Relaxed structures: C2221 BaNb2O6(001) on Pnma YCuS2(100)

1 cell of BaNb2O6(001) on 2 of YCuS2(100), with [1-10] along [011]; the film is strained by +1.8% and +1.5% in the plane and −0.8% along its normal. The learned potential PET-MAD placed the film on the substrate, for up to three pairs of terminations. DFT then relaxed up to 6 Å on each side of the interface, with the rest of the substrate held and the rest of the film rigid, and the same atoms of each slab alone.

The interface (8 Ba, 12 Cu, 16 Nb, 48 O, 24 S and 12 Y atoms), relaxed in r2SCAN+rVV10:
120
Lattice="3.9301 6.2292 0 -3.9301 6.2292 0 0 0 53.76" pbc="T T F"
S -0.979 4.713 7.427
S 2.951 4.713 7.427
Y -2.945 6.043 8.483
Y 0.985 6.043 8.483
Cu -0.97 3.857 9.531
Cu -0.97 10.087 9.531
S -0.983 7.739 9.634
S 2.947 7.739 9.634
S 0.985 4.642 10.744
S 0.985 10.871 10.744
Cu 0.983 2.311 10.758
Cu 0.983 8.54 10.758
Y -0.982 6.207 11.967
Y 2.949 6.207 11.967
S -2.948 7.721 12.9
S 0.983 7.721 12.9
S -0.983 4.606 14.131
S -0.982 10.835 14.131
Y 0.983 3.086 15.071
Y 0.983 9.316 15.071
Cu -0.983 5.463 16.247
Cu 2.948 5.463 16.247
S -0.983 1.57 16.351
S -0.982 7.799 16.351
S 0.983 4.659 17.379
S 0.983 10.888 17.379
Cu -2.948 6.995 17.483
Cu 0.983 6.995 17.483
Y -0.983 3.143 18.658
Y -0.982 9.372 18.658
S 0.983 1.623 19.599
S 0.983 7.852 19.599
S -0.983 4.738 20.829
S 2.948 4.738 20.829
Y -2.957 6.265 21.776
Y 0.991 6.265 21.774
S -0.983 1.578 22.878
Cu -0.993 3.89 22.919
Cu -0.982 9.973 22.866
S -0.984 7.653 23.197
Cu 0.922 2.428 23.85
Cu 1.037 8.647 23.857
S 1.021 4.721 24.11
S 0.932 10.946 24.114
Y -0.993 5.836 25.647
S 0.822 1.424 25.895
S 1.204 7.658 25.902
Y 2.923 5.449 26.198
O -2.685 4.944 27.246
O 0.673 4.938 27.234
O -0.972 9.598 27.185
Nb 0.838 2.91 27.736
Nb 0.833 9.179 27.677
O -0.987 2.849 28.014
O 2.931 5.957 28.518
O -2.559 7.571 28.806
O 0.562 7.596 28.768
Nb -3.16 5.745 29.139
Nb 0.781 5.692 29.182
O 1.243 3.814 29.538
O -1.011 5.487 29.508
O 0.714 10.049 29.539
Ba -1.016 2.826 30.96
O -3.351 6.222 31.006
O 1.272 6.259 30.996
Ba -1.012 8.327 31.011
O 1.183 3.624 32.437
O -1.038 5.324 32.395
O 0.702 9.822 32.441
Nb -2.827 5.538 32.78
Nb 1.12 5.601 32.822
O 2.904 5.782 33.223
O -2.587 7.303 33.553
O 0.498 7.302 33.559
O -1.028 2.577 33.887
Nb 1.086 2.884 34.314
Nb 1.114 9.047 34.272
O -2.738 4.758 34.677
O 0.701 4.787 34.675
O -1.044 9.264 34.703
O 0.665 2.097 36.104
Ba 2.902 5.688 36.103
Ba -1.037 6.407 36.101
O 1.229 8.339 36.112
O -2.745 4.806 37.544
O 0.702 4.774 37.54
O -1.007 9.309 37.498
Nb 0.766 2.8 37.926
Nb 0.783 9.091 37.884
O -1.018 2.62 38.325
O -2.545 7.327 38.665
O 0.541 7.325 38.658
O 2.911 5.825 38.988
Nb 0.797 5.518 39.419
Nb -3.163 5.582 39.374
O 1.181 3.611 39.78
O -1.002 5.367 39.807
O 0.689 9.87 39.779
Ba -1.02 2.708 41.206
O -3.275 6.287 41.214
O 1.223 6.302 41.207
Ba -1.012 8.226 41.202
O 1.107 3.594 42.654
O -1.023 5.357 42.675
O 0.767 9.809 42.65
Nb -2.879 5.469 42.949
Nb 1.082 5.495 42.96
O 2.916 5.666 43.315
O -2.702 7.222 43.821
O 0.628 7.229 43.787
O -1.018 2.564 44.288
Nb 1.009 2.847 44.718
Nb 1.045 9.038 44.676
O -1.021 9.137 44.832
O -2.801 4.748 44.966
O 0.793 4.774 44.981
Ba 2.968 6.362 45.781
Ba -0.985 6.54 45.821
O 0.805 1.977 46.325
O 1.094 8.173 46.299

The strained slab of C2221 BaNb2O6(001) alone (8 Ba, 16 Nb and 48 O atoms), relaxed in r2SCAN+rVV10:
72
Lattice="3.9301 6.2292 0 -3.9301 6.2292 0 0 0 33.6" pbc="T T F"
O -1.044 9.19 7.237
O -2.764 4.821 7.391
O 0.849 4.833 7.375
O -1.013 2.679 7.661
Nb 0.706 9.264 7.832
Nb 0.811 3.014 7.853
O -2.604 7.448 8.532
O 0.686 7.42 8.519
O 2.953 5.783 9.008
Nb -2.773 5.705 9.141
Nb 1.155 5.715 9.11
O 1.042 3.612 9.606
O -1.011 5.411 9.586
O 0.652 9.845 9.593
O -3.22 6.288 11.039
O 1.164 6.314 11.048
Ba -1.019 2.691 11.121
Ba -1.005 8.171 11.14
O -1.054 5.322 12.42
O 1.167 3.622 12.462
O 0.686 9.82 12.466
Nb -2.843 5.537 12.805
Nb 1.104 5.6 12.847
O 2.888 5.781 13.248
O -2.603 7.301 13.578
O 0.483 7.3 13.584
O -1.044 2.576 13.912
Nb 1.069 2.882 14.339
Nb 1.098 9.046 14.297
O -2.754 4.756 14.702
O 0.685 4.786 14.7
O -1.06 9.263 14.728
O 0.649 2.095 16.129
Ba 2.886 5.686 16.128
Ba -1.053 6.406 16.127
O 1.213 8.338 16.137
O -1.022 9.307 17.523
O -2.761 4.804 17.569
O 0.685 4.773 17.565
Nb 0.767 9.089 17.909
Nb 0.75 2.799 17.951
O -1.034 2.619 18.351
O -2.561 7.326 18.69
O 0.525 7.324 18.683
O 2.895 5.823 19.013
Nb 0.781 5.517 19.444
Nb -3.179 5.581 19.399
O 1.165 3.61 19.805
O -1.018 5.366 19.832
O 0.673 9.868 19.804
Ba -1.036 2.706 21.231
O -3.291 6.285 21.239
O 1.207 6.3 21.232
Ba -1.028 8.225 21.227
O 1.091 3.592 22.679
O -1.039 5.356 22.7
O 0.751 9.808 22.675
Nb -2.895 5.468 22.974
Nb 1.067 5.493 22.985
O 2.9 5.664 23.34
O -2.718 7.221 23.846
O 0.612 7.228 23.812
O -1.034 2.562 24.313
Nb 0.993 2.845 24.744
Nb 1.029 9.037 24.701
O -1.037 9.136 24.857
O -2.817 4.747 24.991
O 0.777 4.772 25.006
Ba 2.952 6.36 25.806
Ba -1.001 6.539 25.846
O 1.078 8.172 26.324
O 0.789 1.976 26.35

The interface (8 Ba, 12 Cu, 16 Nb, 48 O, 24 S and 12 Y atoms), relaxed in r2SCAN+rVV10:
120
Lattice="3.9301 6.2292 0 -3.9301 6.2292 0 0 0 56" pbc="T T F"
S -0.979 4.713 7.543
S 2.951 4.713 7.543
Y -2.945 6.043 8.598
Y 0.985 6.043 8.598
Cu -0.97 3.857 9.647
Cu -0.97 10.087 9.647
S -0.983 7.739 9.75
S 2.947 7.739 9.75
Cu 0.983 2.311 10.874
S 0.985 4.642 10.86
Cu 0.983 8.54 10.874
S 0.985 10.871 10.86
Y -0.982 6.207 12.083
Y 2.949 6.207 12.083
S -2.948 7.721 13.016
S 0.983 7.721 13.016
S -0.983 4.606 14.246
S -0.982 10.835 14.246
Y 0.983 3.086 15.187
Y 0.983 9.316 15.187
Cu -0.983 5.463 16.362
Cu 2.948 5.463 16.362
S -0.983 1.57 16.466
S -0.982 7.799 16.466
S 0.983 4.659 17.494
S 0.983 10.888 17.494
Cu -2.948 6.995 17.599
Cu 0.983 6.995 17.599
Y -0.983 3.143 18.774
Y -0.982 9.372 18.774
S 0.983 1.623 19.714
S 0.983 7.852 19.714
S -0.983 4.738 20.945
S 2.948 4.738 20.945
Y -2.934 6.26 21.87
Y 0.963 6.256 21.878
S -0.96 1.632 23.009
Cu -0.966 3.979 23.101
S -1.014 7.777 23.148
Cu -1.03 10.115 23.065
Cu 0.993 8.662 24.015
S -2.944 4.753 24.247
Cu 1.011 2.372 24.329
S 0.963 4.715 24.256
Y 2.921 6.42 25.226
Y -1.012 6.312 25.668
S 0.985 7.895 26.146
S 0.847 1.538 26.454
O -0.561 5.483 27.699
Ba -1.907 3.247 28.404
O 1.863 6.132 29.148
O -0.231 8.009 29.312
Nb 0 6.126 29.37
O -0.106 1.774 29.514
O -2.305 5.788 29.719
Nb 3.752 6.071 29.998
O 0.037 4.371 30.42
O -0.539 10.478 30.462
O 1.782 8.948 31.034
Nb -0.004 2.679 31.224
Nb -0.051 8.676 31.229
O -0.023 6.78 31.51
O -2.146 8.631 31.626
O -0.309 0.511 31.733
O -0.427 3.287 33.087
Ba -2.032 5.833 33.094
O 0.05 9.479 33.074
Ba 1.851 5.172 33.165
O 0.076 6.814 34.502
O 3.525 6.783 34.507
O -2.145 8.514 34.461
Nb -0.005 2.499 34.845
Nb 0.013 8.791 34.888
O 1.796 8.973 35.288
O 0.236 4.264 35.619
O -0.609 10.492 35.625
O -2.135 5.767 35.953
Nb 0.007 12.237 36.338
Nb -0.022 6.074 36.38
O 0.085 1.719 36.742
O -0.406 7.977 36.741
O 1.779 6.225 36.769
Ba 1.786 3.368 38.167
O -0.442 5.287 38.169
Ba 1.795 8.878 38.168
O 0.121 11.529 38.178
O 0.078 1.766 39.61
O 1.816 6.269 39.564
O -0.406 7.965 39.605
Nb 3.606 6.052 39.949
Nb -0.341 5.99 39.991
O -2.125 5.81 40.391
O 0.278 4.288 40.73
O -0.566 10.515 40.723
O 1.803 9.015 41.054
Nb -0.34 2.543 41.439
Nb -0.31 8.708 41.484
O 0.073 6.802 41.845
O 3.512 6.831 41.844
O -2.11 8.557 41.873
Ba 1.815 5.107 43.209
Ba -2.17 5.905 43.227
O 0.089 9.528 43.241
O -0.388 3.245 43.265
O 0.165 6.807 44.623
O -2.127 8.594 44.737
O -0.348 0.561 44.751
Nb -0.042 2.398 45.053
Nb 0.043 8.937 45.138
O 1.841 9.009 45.329
O -0.517 10.606 45.828
O 0.163 4.253 45.899
Nb -0.03 6.124 46.349
O -2.002 5.824 46.598
O -0.399 8.036 46.846
Nb 0.059 12.271 46.885
O 0.093 1.733 47.018
O 1.584 6.069 47.219
Ba 1.893 3.488 47.895
O -0.115 11.507 48.47

The strained slab of C2221 BaNb2O6(001) alone (8 Ba, 16 Nb and 48 O atoms), relaxed in r2SCAN+rVV10:
72
Lattice="3.9301 6.2292 0 -3.9301 6.2292 0 0 0 34.56" pbc="T T F"
O -0.476 5.353 6.952
Ba -2.03 3.297 7.576
O 1.878 6.202 8.233
O -0.254 8.039 8.424
Nb -0.008 6.103 8.488
O -0.139 1.843 8.596
O -2.391 5.795 8.766
Nb 3.682 6.11 9.125
O 0.01 4.426 9.613
O -0.606 10.545 9.638
O 1.736 9.028 10.117
Nb -0.047 2.699 10.35
Nb -0.099 8.685 10.349
O -0.05 6.836 10.701
O -2.184 8.662 10.733
O -0.356 0.588 10.853
O -0.468 3.284 12.215
Ba -2.067 5.838 12.23
O 0.023 9.482 12.202
Ba 1.825 5.173 12.288
O 0.046 6.813 13.628
O 3.495 6.781 13.632
O -2.176 8.513 13.586
Nb -0.035 2.498 13.971
Nb -0.018 8.79 14.013
O 1.766 8.972 14.414
O 0.205 4.262 14.744
O -0.64 10.491 14.75
O -2.166 5.766 15.078
Nb -0.052 6.072 15.505
Nb -0.023 12.236 15.463
O 0.054 1.718 15.868
O 1.748 6.224 15.894
O -0.437 7.976 15.866
Ba 1.755 3.367 17.292
O -0.473 5.286 17.295
Ba 1.764 8.877 17.294
O 0.091 11.528 17.303
O 0.047 1.765 18.735
O 1.786 6.268 18.689
O -0.436 7.963 18.731
Nb -0.372 5.989 19.117
Nb 3.575 6.051 19.075
O -2.156 5.809 19.516
O -0.597 10.514 19.849
O 0.247 4.287 19.856
O 1.773 9.014 20.179
Nb -0.371 2.542 20.565
Nb -0.341 8.707 20.61
O 0.043 6.8 20.97
O 3.481 6.829 20.97
O -2.14 8.556 20.998
Ba 1.785 5.106 22.334
O -0.419 3.244 22.391
Ba -2.2 5.904 22.353
O 0.059 9.527 22.366
O 0.135 6.805 23.749
O 3.552 6.789 23.877
O -2.157 8.593 23.862
Nb -0.073 2.397 24.178
Nb 0.013 8.936 24.263
O 1.81 9.008 24.454
O 0.132 4.252 25.024
O -0.547 10.605 24.954
Nb -0.061 6.122 25.474
O -2.033 5.823 25.724
O -0.43 8.035 25.971
Nb 0.028 12.27 26.01
O 0.062 1.732 26.143
O 1.553 6.068 26.344
Ba 1.862 3.487 27.021
O -0.146 11.506 27.595

The interface (8 Ba, 12 Cu, 16 Nb, 48 O, 24 S and 12 Y atoms), relaxed in r2SCAN+rVV10:
120
Lattice="3.9301 6.2292 0 -3.9301 6.2292 0 0 0 56" pbc="T T F"
S -0.979 4.713 7.557
S 2.951 4.713 7.557
Y -2.945 6.043 8.613
Y 0.985 6.043 8.613
Cu -0.97 3.857 9.662
Cu -0.97 10.087 9.662
S -0.983 7.739 9.765
S 2.947 7.739 9.765
Cu 0.983 2.311 10.889
S 0.985 4.642 10.874
Cu 0.983 8.54 10.889
S 0.985 10.871 10.874
Y -0.982 6.207 12.098
Y 2.949 6.207 12.098
S -2.948 7.721 13.03
S 0.983 7.721 13.03
S -0.983 4.606 14.261
S -0.982 10.835 14.261
Y 0.983 3.086 15.202
Y 0.983 9.316 15.202
Cu -0.983 5.463 16.377
Cu 2.948 5.463 16.377
S -0.983 1.57 16.481
S -0.982 7.799 16.481
S 0.983 4.659 17.509
S 0.983 10.888 17.509
Cu -2.948 6.995 17.613
Cu 0.983 6.995 17.613
Y -0.983 3.143 18.788
Y -0.982 9.372 18.788
S 0.983 1.623 19.729
S 0.983 7.852 19.729
S -0.983 4.738 20.96
S 2.948 4.738 20.96
Y -2.962 6.261 21.885
Y 1.002 6.256 21.892
S -1.008 7.86 23.023
Cu -0.947 3.886 23.08
Cu -1.006 10.207 23.114
S -0.953 1.547 23.165
Cu 0.968 8.666 24.022
Cu 0.954 2.37 24.34
S 0.999 4.715 24.271
S -2.955 4.757 24.261
Y -0.957 6.417 25.242
Y 2.965 6.311 25.691
S 0.978 7.906 26.153
S -2.816 7.767 26.467
O 2.467 5.468 27.707
Ba -0.169 9.424 28.401
O 0.015 6.098 29.139
O 2.103 7.973 29.323
Nb 1.885 6.098 29.378
O -1.973 7.959 29.518
O 0.262 11.968 29.741
Nb -1.861 6.021 30.004
O 1.818 4.33 30.421
O -1.507 4.206 30.485
O 0.077 8.909 31.03
Nb -2.069 8.864 31.215
Nb 1.906 8.643 31.256
O 1.901 6.741 31.517
O 0.084 2.349 31.641
O -1.716 6.704 31.734
O 1.794 9.432 33.081
O -1.646 9.498 33.09
Ba 0.046 12.033 33.098
Ba 0.089 5.148 33.166
O 0.059 2.252 34.468
O -1.649 6.782 34.51
O 1.8 6.75 34.514
Nb 2.2 8.696 34.853
Nb -1.712 8.759 34.895
O 0.071 8.94 35.296
O -1.49 4.231 35.626
O 1.596 4.23 35.632
O 0.069 11.964 35.96
Nb 2.212 5.976 36.345
Nb -1.747 6.041 36.387
O -2.132 7.945 36.748
O 2.289 7.916 36.75
O 0.054 6.193 36.776
Ba 0.06 3.336 38.174
O -2.168 5.255 38.177
O 2.326 5.268 38.185
Ba 0.069 8.846 38.176
O 0.091 6.237 39.571
O -2.131 7.932 39.613
O 2.282 7.963 39.617
Nb -2.067 5.958 39.999
Nb 1.88 6.019 39.957
O 0.079 12.007 40.398
O -1.447 4.256 40.738
O 1.638 4.253 40.73
O 0.078 8.982 41.061
Nb 1.864 8.74 41.447
Nb -2.036 8.676 41.492
O 0.095 2.296 41.88
O -1.652 6.769 41.852
O 1.786 6.798 41.852
Ba 0.039 5.085 43.197
Ba 0.086 12.088 43.233
O -1.634 9.396 43.29
O 1.793 9.494 43.253
O 1.747 6.696 44.632
O 0.047 2.268 44.706
O -1.7 6.718 44.769
Nb -1.656 8.588 45.11
Nb 2.189 8.817 45.099
O 0.132 8.85 45.334
O -1.468 4.297 45.835
O 1.715 4.139 45.91
Nb 1.924 6.034 46.366
O -0.048 11.929 46.615
Nb -2.117 5.953 46.875
O 2.331 7.931 46.867
O -2.113 7.868 47.034
O 0.347 5.967 47.278
Ba 0.04 3.412 47.938
O -1.913 5.187 48.457

The strained slab of C2221 BaNb2O6(001) alone (8 Ba, 16 Nb and 48 O atoms), relaxed in r2SCAN+rVV10:
72
Lattice="3.9301 6.2292 0 -3.9301 6.2292 0 0 0 33.6" pbc="T T F"
O 2.349 5.319 6.481
Ba -0.036 9.481 7.1
O -0.017 6.161 7.751
Nb 1.874 6.069 8.015
O 2.108 7.997 7.952
O -1.946 8.029 8.113
O -3.604 5.749 8.303
Nb -1.81 6.058 8.647
O 1.83 4.382 9.135
O -1.467 4.266 9.167
O 0.109 8.982 9.637
Nb 1.942 8.646 9.896
Nb -2.039 8.881 9.856
O 1.916 6.791 10.229
O 0.108 2.377 10.264
O -1.689 6.777 10.37
O 1.811 9.432 11.727
O -1.62 9.492 11.734
Ba 0.109 5.15 11.806
Ba 0.071 12.04 11.754
O 0.08 2.248 13.111
O 1.821 6.746 13.157
O -1.628 6.777 13.153
Nb 2.221 8.692 13.496
Nb -1.691 8.755 13.538
O 0.092 8.936 13.939
O -1.469 4.227 14.269
O 1.617 4.226 14.275
O 0.09 11.96 14.603
Nb -1.726 6.037 15.03
Nb 2.233 5.972 14.988
O 0.075 6.188 15.419
O -2.111 7.941 15.391
O 2.31 7.911 15.393
Ba 0.082 3.331 16.817
O -2.147 5.25 16.82
O 2.347 5.264 16.828
Ba 0.091 8.841 16.819
O 0.112 6.233 18.214
O -2.11 7.928 18.256
O 2.303 7.959 18.26
Nb -2.046 5.953 18.642
Nb 1.902 6.015 18.6
O 0.1 12.003 19.041
O 1.659 4.249 19.374
O -1.426 4.252 19.381
O 0.099 8.978 19.704
Nb -2.015 8.672 20.135
Nb 1.886 8.736 20.09
O 0.116 2.291 20.523
O -1.631 6.765 20.496
O 1.807 6.794 20.495
Ba 0.06 5.08 21.84
O -1.613 9.392 21.933
O 1.814 9.49 21.896
Ba 0.107 12.083 21.876
O 0.068 2.264 23.349
O 1.768 6.692 23.275
O -1.679 6.714 23.412
Nb 2.21 8.813 23.742
Nb -1.635 8.583 23.753
O 0.154 8.846 23.978
O -1.447 4.292 24.478
O 1.736 4.135 24.553
Nb 1.945 6.03 25.009
O -0.027 11.925 25.258
Nb -2.095 5.949 25.518
O 2.353 7.927 25.51
O -2.092 7.864 25.677
O 0.368 5.963 25.921
Ba 0.061 3.408 26.582
O -1.892 5.182 27.1
